Relaxed point defects in HfMo2O8 (P-31c)

Each is one defect in a periodic cell, named by the atoms that it adds and removes. Nearby atoms may have rearranged, and its site needn't be the most stable one. Unless it was free, the lattice is the bulk crystal's, which may come from another functional.

One interstitial Ru atom (Hf6Mo12O48Ru, charge +2), loosely relaxed in r2SCAN+rVV10:
67
Lattice="-5.0342 -8.7195 0 -10.0684 0 0 0 0 -11.4014" pbc="T T T"
Hf -10.067 -0.005 -11.39
Hf -10.07 -5.817 -11.337
O -5.975 -4.361 -10.591
O -3.3 -3.009 -10.603
O -5.812 -1.377 -10.585
O -13.389 -8.64 -10.242
O -5.96 -7.29 -10.231
O -10.841 -1.537 -10.245
O -10.868 -7.205 -9.838
O -8.467 -5.826 -9.846
O -10.864 -4.436 -9.847
Mo -6.634 -5.737 -9.671
Mo -1.784 -2.89 -9.677
Mo -6.677 -0.116 -9.67
O -3.713 -5.566 -9.094
O -7.987 -2.73 -9.096
O -3.401 -0.442 -9.092
Ru -10.066 -5.816 -8.552
O -6.361 -5.557 -8.011
O -2.09 -2.714 -8.022
O -6.666 -0.44 -8.009
Mo -3.43 -5.733 -7.434
Mo -8.279 -2.882 -7.436
Mo -3.387 -0.107 -7.434
O -9.261 -7.195 -7.255
O -11.666 -5.815 -7.264
O -9.269 -4.427 -7.265
O -6.74 -8.631 -6.871
O -14.167 -7.283 -6.86
O -9.285 -1.525 -6.867
O -4.093 -4.354 -6.521
O -6.757 -3.001 -6.518
O -4.253 -1.36 -6.51
Hf -10.067 -5.818 -5.768
Hf -10.068 -0.002 -5.715
Hf -5.033 -2.907 -5.389
O -10.891 -7.352 -4.842
O -8.328 -5.76 -4.838
O -10.981 -4.341 -4.831
O -5.787 -7.249 -4.503
O -0.897 -1.398 -4.512
O -8.414 -0.092 -4.507
O -5.838 -4.392 -4.221
O -3.345 -2.868 -4.221
O -5.918 -1.476 -4.21
Mo -11.774 -8.646 -3.938
Mo -6.766 -5.878 -3.937
Mo -11.662 -2.926 -3.936
O -8.382 -8.347 -3.441
O -13.095 -6.013 -3.437
O -8.721 -3.103 -3.436
O -11.749 -8.346 -2.266
O -7.039 -6.002 -2.266
O -11.418 -3.094 -2.264
Mo -8.364 -8.643 -1.768
Mo -13.372 -5.879 -1.767
Mo -8.474 -2.925 -1.765
O -4.233 -4.39 -1.501
O -6.722 -2.866 -1.485
O -4.155 -1.47 -1.488
O -4.282 -7.244 -1.192
O -9.17 -1.389 -1.206
O -1.66 -0.083 -1.188
O -9.255 -7.346 -0.878
O -11.811 -5.762 -0.862
O -9.155 -4.333 -0.858
Hf -5.033 -2.913 -0.32

One interstitial Ru atom (Hf6Mo12O48Ru, charge +4, atomic moments summing to 1.9 μB), loosely relaxed in r2SCAN+rVV10:
67
Lattice="-5.0342 -8.7195 0 -10.0684 0 0 0 0 -11.4014" pbc="T T T"
O -5.986 -4.376 -10.606
O -3.291 -3.013 -10.608
O -5.81 -1.369 -10.581
O -13.366 -8.624 -10.226
O -5.988 -7.287 -10.207
O -10.838 -1.562 -10.231
O -10.814 -7.152 -9.829
O -8.54 -5.815 -9.83
O -10.838 -4.507 -9.83
Mo -6.648 -5.732 -9.689
Mo -1.784 -2.906 -9.698
Mo -6.662 -0.108 -9.685
O -3.7 -5.547 -9.072
O -7.973 -2.751 -9.071
O -3.425 -0.445 -9.061
Ru -10.066 -5.819 -8.552
O -2.101 -2.734 -8.05
O -6.367 -5.532 -8.038
O -6.647 -0.44 -8.031
Mo -3.416 -5.723 -7.418
Mo -8.282 -2.898 -7.419
Mo -3.402 -0.097 -7.411
O -9.312 -7.138 -7.27
O -11.593 -5.797 -7.275
O -9.297 -4.497 -7.278
O -6.761 -8.613 -6.886
O -14.141 -7.27 -6.875
O -9.296 -1.549 -6.894
O -4.084 -4.355 -6.525
O -6.774 -3.003 -6.507
O -4.251 -1.348 -6.5
Hf -10.067 -0.002 -5.704
Hf -10.068 -5.817 -5.645
Hf -5.034 -2.908 -5.346
O -10.891 -7.373 -4.816
O -8.311 -5.756 -4.814
O -10.998 -4.331 -4.801
O -5.767 -7.247 -4.52
O -0.907 -1.385 -4.531
O -8.419 -0.11 -4.527
O -5.828 -4.394 -4.206
O -3.352 -2.86 -4.203
O -5.923 -1.487 -4.192
Mo -11.794 -8.666 -3.917
Mo -6.74 -5.888 -3.918
Mo -11.669 -2.898 -3.915
O -8.338 -8.373 -3.461
O -13.132 -6.036 -3.455
O -8.723 -3.058 -3.453
O -11.791 -8.367 -2.249
O -7.002 -6.027 -2.248
O -11.418 -3.045 -2.244
Mo -8.342 -8.664 -1.791
Mo -13.397 -5.885 -1.788
Mo -8.469 -2.897 -1.785
O -4.242 -4.388 -1.518
O -6.718 -2.855 -1.501
O -4.149 -1.479 -1.503
O -4.298 -7.238 -1.172
O -9.159 -1.373 -1.189
O -1.651 -0.098 -1.171
O -9.25 -7.365 -0.909
O -11.827 -5.751 -0.888
O -9.14 -4.32 -0.88
Hf -5.034 -2.912 -0.362
Hf -10.068 -5.819 -0.058
Hf -10.066 -0.002 0

One interstitial Ru atom (Hf6Mo12O48Ru), loosely relaxed in r2SCAN+rVV10:
67
Lattice="-5.0342 -8.7195 0 -10.0684 0 0 0 0 -11.4014" pbc="T T T"
Hf -10.282 -5.642 -10.846
O -10.936 -1.58 -10.552
O -6.162 -4.478 -10.522
O -8.482 -0.111 -10.47
O -5.813 -7.345 -10.408
O -3.475 -3.087 -10.393
O -5.822 -1.479 -10.313
O -11.193 -7.344 -9.942
O -8.578 -5.478 -9.717
O -11.126 -4.212 -9.706
Mo -6.677 -5.987 -9.575
Mo -1.936 -2.648 -9.627
Mo -6.91 -0.226 -9.632
Ru -8.703 -7.466 -9.404
O -3.072 -0.654 -9.407
O -3.644 -5.82 -9.132
O -8.115 -2.508 -9.15
O -6.219 -5.811 -7.949
O -2.058 -2.29 -7.904
O -7.042 -0.337 -7.931
Mo -3.099 -0.313 -7.578
Mo -3.408 -5.769 -7.454
Mo -8.265 -2.734 -7.458
O -8.974 -7.262 -7.393
O -11.697 -5.819 -7.245
O -9.116 -4.277 -7.204
O -6.602 -8.62 -6.76
O -4.05 -4.235 -6.767
O -9.303 -1.467 -6.76
O -14.151 -7.218 -6.656
O -6.673 -2.883 -6.656
O -4.326 -1.264 -6.686
Hf -9.944 -5.866 -6.172
Hf -15.022 -8.689 -5.535
Hf -4.965 -2.866 -5.53
O -10.79 -7.327 -5.016
O -8.287 -5.878 -4.969
O -10.832 -4.388 -5.019
O -8.226 -0.046 -4.48
O -5.796 -4.383 -4.417
O -3.226 -2.875 -4.441
O -10.807 -1.486 -4.413
O -5.831 -7.28 -4.313
O -5.752 -1.453 -4.235
Mo -11.557 -3.07 -4.061
Mo -11.556 -8.578 -3.981
Mo -6.798 -5.806 -3.992
O -12.953 -5.752 -3.41
O -8.653 -3.439 -3.418
O -8.95 -8.058 -3.005
O -11.397 -3.355 -2.388
O -11.591 -8.19 -2.319
O -7.147 -5.757 -2.328
Mo -13.324 -5.797 -1.752
Mo -8.588 -3.108 -1.748
O -9.313 -1.505 -1.461
Mo -8.572 -8.579 -1.435
O -4.242 -7.26 -1.424
O -4.263 -4.372 -1.376
O -1.779 -0.071 -1.359
O -6.867 -2.891 -1.326
O -4.295 -1.441 -1.192
O -11.847 -5.759 -0.745
O -9.341 -4.401 -0.749
Hf -0.026 -0.016 -0.269
O -9.032 -7.365 -0.112
Hf -5.224 -3.04 -0.116

One interstitial Ru atom (Hf6Mo12O48Ru, charge -2), loosely relaxed in r2SCAN+rVV10:
67
Lattice="-5.0342 -8.7195 0 -10.0684 0 0 0 0 -11.4014" pbc="T T T"
Hf -9.98 -5.98 -11.237
Hf -0.139 -0.036 -11.045
O -5.984 -4.335 -10.674
O -3.299 -2.904 -10.747
O -5.838 -1.465 -10.705
O -11.001 -7.426 -10.191
O -8.357 -6.019 -10.197
O -10.88 -4.431 -10.184
O -13.489 -8.68 -9.912
O -6.328 -7.613 -9.869
O -10.946 -1.669 -9.896
Mo -1.887 -3.117 -9.68
Mo -6.679 -0.267 -9.656
Mo -6.592 -5.61 -9.553
O -3.374 -5.209 -9.316
O -7.8 -2.44 -9.093
Ru -4.642 -6.741 -9.009
O -3.545 -0.609 -9.031
O -6.995 -4.755 -8.05
O -2.254 -3.343 -7.976
O -6.285 -0.339 -7.999
Mo -3.291 -5.383 -7.49
Mo -8.12 -2.937 -7.468
Mo -3.368 -0.121 -7.414
O -9.092 -7.208 -7.12
O -9.362 -4.23 -7.118
O -1.614 -0.023 -7.061
O -11.695 -5.961 -7.032
O -9.139 -1.516 -6.972
O -4.123 -7.085 -6.898
O -4.358 -4.257 -6.55
O -6.758 -2.731 -6.322
O -4.103 -1.342 -6.346
Hf -14.968 -8.655 -5.957
Hf -10.016 -5.77 -5.958
Hf -5.001 -2.859 -5.269
O -8.295 -5.718 -4.779
O -10.757 -7.245 -4.652
O -5.787 -7.239 -4.697
O -10.87 -4.377 -4.703
O -0.828 -1.375 -4.718
O -8.287 -0.052 -4.737
O -3.206 -2.931 -4.262
O -5.824 -4.365 -4.135
O -5.817 -1.347 -4.109
Mo -6.714 -5.914 -3.969
Mo -11.508 -2.868 -3.972
Mo -11.757 -8.542 -3.923
O -8.086 -8.504 -3.48
O -13.286 -6.265 -3.397
O -8.891 -2.798 -3.382
O -6.902 -6.19 -2.297
O -11.361 -2.861 -2.266
O -11.985 -8.364 -2.235
Mo -3.28 -0.015 -1.808
Mo -13.398 -6.073 -1.697
Mo -8.596 -2.932 -1.697
O -4.188 -1.542 -1.634
O -4.218 -4.536 -1.468
O -6.814 -2.936 -1.534
O -9.331 -7.422 -1.154
O -9.215 -4.485 -1.084
O -11.788 -5.842 -1.002
O -1.722 -0.195 -0.957
O -4.326 -7.364 -0.925
O -9.226 -1.545 -0.775
Hf -5.07 -2.974 -0.43

One interstitial Ru atom (Hf6Mo12O48Ru, charge -1, atomic moments summing to 0.9 μB), loosely relaxed in r2SCAN+rVV10:
67
Lattice="-5.0342 -8.7195 0 -10.0684 0 0 0 0 -11.4014" pbc="T T T"
Hf -10.269 -5.647 -10.844
O -10.9 -1.596 -10.575
O -6.155 -4.474 -10.526
O -8.455 -0.104 -10.503
O -5.793 -7.338 -10.421
O -3.476 -3.117 -10.394
O -5.807 -1.484 -10.306
O -11.179 -7.346 -9.939
O -8.561 -5.449 -9.738
O -11.123 -4.209 -9.727
Mo -6.674 -5.99 -9.574
Mo -1.934 -2.636 -9.643
Mo -6.899 -0.226 -9.62
O -3.071 -0.664 -9.468
Ru -8.678 -7.449 -9.436
O -3.649 -5.84 -9.123
O -8.125 -2.486 -9.136
O -6.23 -5.807 -7.943
O -2.011 -2.274 -7.919
O -7.056 -0.304 -7.917
Mo -3.091 -0.349 -7.626
O -9.006 -7.254 -7.408
Mo -3.417 -5.772 -7.441
Mo -8.287 -2.735 -7.444
O -11.708 -5.807 -7.23
O -9.141 -4.278 -7.208
O -4.067 -4.24 -6.77
O -6.643 -8.611 -6.662
O -9.308 -1.467 -6.732
O -4.339 -1.295 -6.67
O -14.162 -7.214 -6.63
O -6.702 -2.896 -6.635
Hf -9.923 -5.913 -6.195
Hf -5.011 -8.679 -5.525
Hf -4.966 -2.827 -5.542
O -10.807 -7.337 -5.013
O -8.276 -5.88 -4.974
O -10.825 -4.396 -5.014
O -8.249 -0.049 -4.463
O -5.794 -4.38 -4.41
O -3.228 -2.89 -4.441
O -10.809 -1.498 -4.383
O -5.819 -7.262 -4.26
O -5.776 -1.456 -4.216
Mo -11.559 -3.088 -4.058
Mo -11.582 -8.579 -3.973
Mo -6.799 -5.791 -3.975
O -12.953 -5.765 -3.418
O -8.637 -3.436 -3.426
O -8.926 -8.077 -3.036
O -11.411 -3.378 -2.381
O -11.591 -8.191 -2.307
O -7.161 -5.737 -2.308
Mo -13.321 -5.8 -1.756
Mo -8.575 -3.101 -1.756
Mo -8.56 -8.577 -1.456
O -9.309 -1.502 -1.48
O -4.233 -7.262 -1.43
O -4.268 -4.379 -1.381
O -1.767 -0.068 -1.364
O -6.857 -2.871 -1.324
O -4.281 -1.439 -1.192
O -9.34 -4.384 -0.755
O -11.845 -5.769 -0.743
Hf -0.016 -0.017 -0.264
O -9.031 -7.343 -0.168
Hf -5.216 -3.035 -0.107

One interstitial Ru atom (Hf6Mo12O48Ru, charge +1, atomic moments summing to 0.9 μB), loosely relaxed in r2SCAN+rVV10:
67
Lattice="-5.0342 -8.7195 0 -10.0684 0 0 0 0 -11.4014" pbc="T T T"
Hf -10.274 -5.594 -10.974
O -6.163 -4.434 -10.515
O -10.902 -1.555 -10.507
O -13.466 -8.676 -10.428
O -5.951 -7.334 -10.39
O -3.462 -3.083 -10.399
O -5.832 -1.417 -10.326
O -11.01 -7.252 -9.854
O -11.097 -4.217 -9.769
O -8.632 -5.544 -9.698
Mo -6.741 -5.9 -9.602
Mo -1.911 -2.664 -9.631
Mo -6.853 -0.125 -9.621
Ru -8.766 -7.571 -9.448
O -3.067 -0.693 -9.392
O -3.691 -5.847 -9.12
O -8.108 -2.497 -9.128
O -6.324 -5.772 -7.974
O -2.027 -2.333 -7.909
O -6.987 -0.287 -7.935
Mo -3.1 -0.347 -7.537
O -9.005 -7.34 -7.413
Mo -3.42 -5.789 -7.446
Mo -8.279 -2.755 -7.446
O -11.708 -5.832 -7.249
O -9.129 -4.306 -7.222
O -4.084 -4.266 -6.766
O -9.299 -1.468 -6.757
O -6.622 -8.637 -6.747
O -4.286 -1.331 -6.674
O -14.191 -7.224 -6.646
O -6.688 -2.88 -6.637
Hf -9.961 -5.875 -6.174
Hf -14.999 -8.713 -5.498
Hf -4.989 -2.927 -5.491
O -10.792 -7.353 -5.027
O -8.291 -5.905 -4.993
O -10.825 -4.419 -5.004
O -8.225 -0.064 -4.45
O -5.814 -4.428 -4.393
O -3.235 -2.927 -4.429
O -10.831 -1.509 -4.425
O -5.846 -7.323 -4.292
O -5.738 -1.472 -4.232
Mo -11.564 -3.096 -4.057
Mo -11.541 -8.597 -3.978
Mo -6.822 -5.854 -3.985
O -13.016 -5.765 -3.425
O -8.627 -3.339 -3.437
O -8.886 -8.092 -3.064
O -11.393 -3.369 -2.382
O -11.542 -8.196 -2.321
O -7.194 -5.79 -2.327
Mo -13.364 -5.784 -1.764
Mo -8.55 -3.035 -1.767
Mo -8.534 -8.576 -1.48
O -4.277 -7.232 -1.393
O -4.284 -4.348 -1.381
O -9.287 -1.45 -1.416
O -1.746 -0.065 -1.35
O -6.832 -2.846 -1.338
O -4.259 -1.432 -1.203
O -11.864 -5.773 -0.775
O -9.281 -4.369 -0.789
Hf -5.062 -8.704 -0.211
O -9.038 -7.374 -0.159
Hf -5.187 -2.981 -0.133

One interstitial Ru atom (Hf6Mo12O48Ru, charge +3, atomic moments summing to 1 μB), loosely relaxed in r2SCAN+rVV10:
67
Lattice="-5.0342 -8.7195 0 -10.0684 0 0 0 0 -11.4014" pbc="T T T"
O -5.987 -4.369 -10.594
O -3.3 -3.009 -10.606
O -5.811 -1.371 -10.58
O -13.374 -8.63 -10.238
O -5.975 -7.285 -10.225
O -10.842 -1.543 -10.246
O -10.853 -4.463 -9.864
O -10.842 -7.168 -9.848
O -8.517 -5.819 -9.847
Mo -6.651 -5.739 -9.686
Mo -1.778 -2.901 -9.697
Mo -6.665 -0.105 -9.683
O -3.704 -5.561 -9.076
O -7.99 -2.743 -9.077
O -3.41 -0.432 -9.067
Ru -10.07 -5.821 -8.553
O -6.37 -5.552 -8.032
O -2.083 -2.731 -8.044
O -6.66 -0.433 -8.027
Mo -3.415 -5.728 -7.421
Mo -8.29 -2.896 -7.421
Mo -3.395 -0.095 -7.412
O -11.617 -5.81 -7.258
O -9.288 -4.473 -7.261
O -9.279 -7.172 -7.237
O -6.747 -8.626 -6.868
O -14.149 -7.274 -6.864
O -9.287 -1.538 -6.874
O -4.087 -4.356 -6.526
O -6.768 -3.008 -6.517
O -4.252 -1.358 -6.505
Hf -10.058 -5.829 -5.693
Hf -0.001 0 -5.704
Hf -5.034 -2.905 -5.37
O -10.892 -7.364 -4.811
O -8.316 -5.758 -4.807
O -10.985 -4.342 -4.809
O -5.773 -7.248 -4.503
O -0.899 -1.395 -4.52
O -8.418 -0.1 -4.511
O -5.83 -4.391 -4.214
O -3.348 -2.867 -4.216
O -5.923 -1.485 -4.201
Mo -11.786 -8.661 -3.92
Mo -6.746 -5.882 -3.918
Mo -11.666 -2.916 -3.927
O -8.361 -8.362 -3.451
O -13.122 -6.023 -3.456
O -8.714 -3.076 -3.453
O -11.421 -3.069 -2.254
O -11.772 -8.364 -2.249
O -7.012 -6.01 -2.248
Mo -8.356 -8.652 -1.779
Mo -13.391 -5.881 -1.786
Mo -8.468 -2.907 -1.783
O -4.242 -4.388 -1.51
O -6.717 -2.859 -1.492
O -4.154 -1.474 -1.492
O -4.292 -7.243 -1.188
O -9.164 -1.378 -1.206
O -1.657 -0.087 -1.182
O -9.255 -7.349 -0.9
O -11.822 -5.756 -0.894
O -9.146 -4.325 -0.888
Hf -5.031 -2.914 -0.338
Hf -10.077 -5.806 -0.01
Hf -10.066 -0.007 0
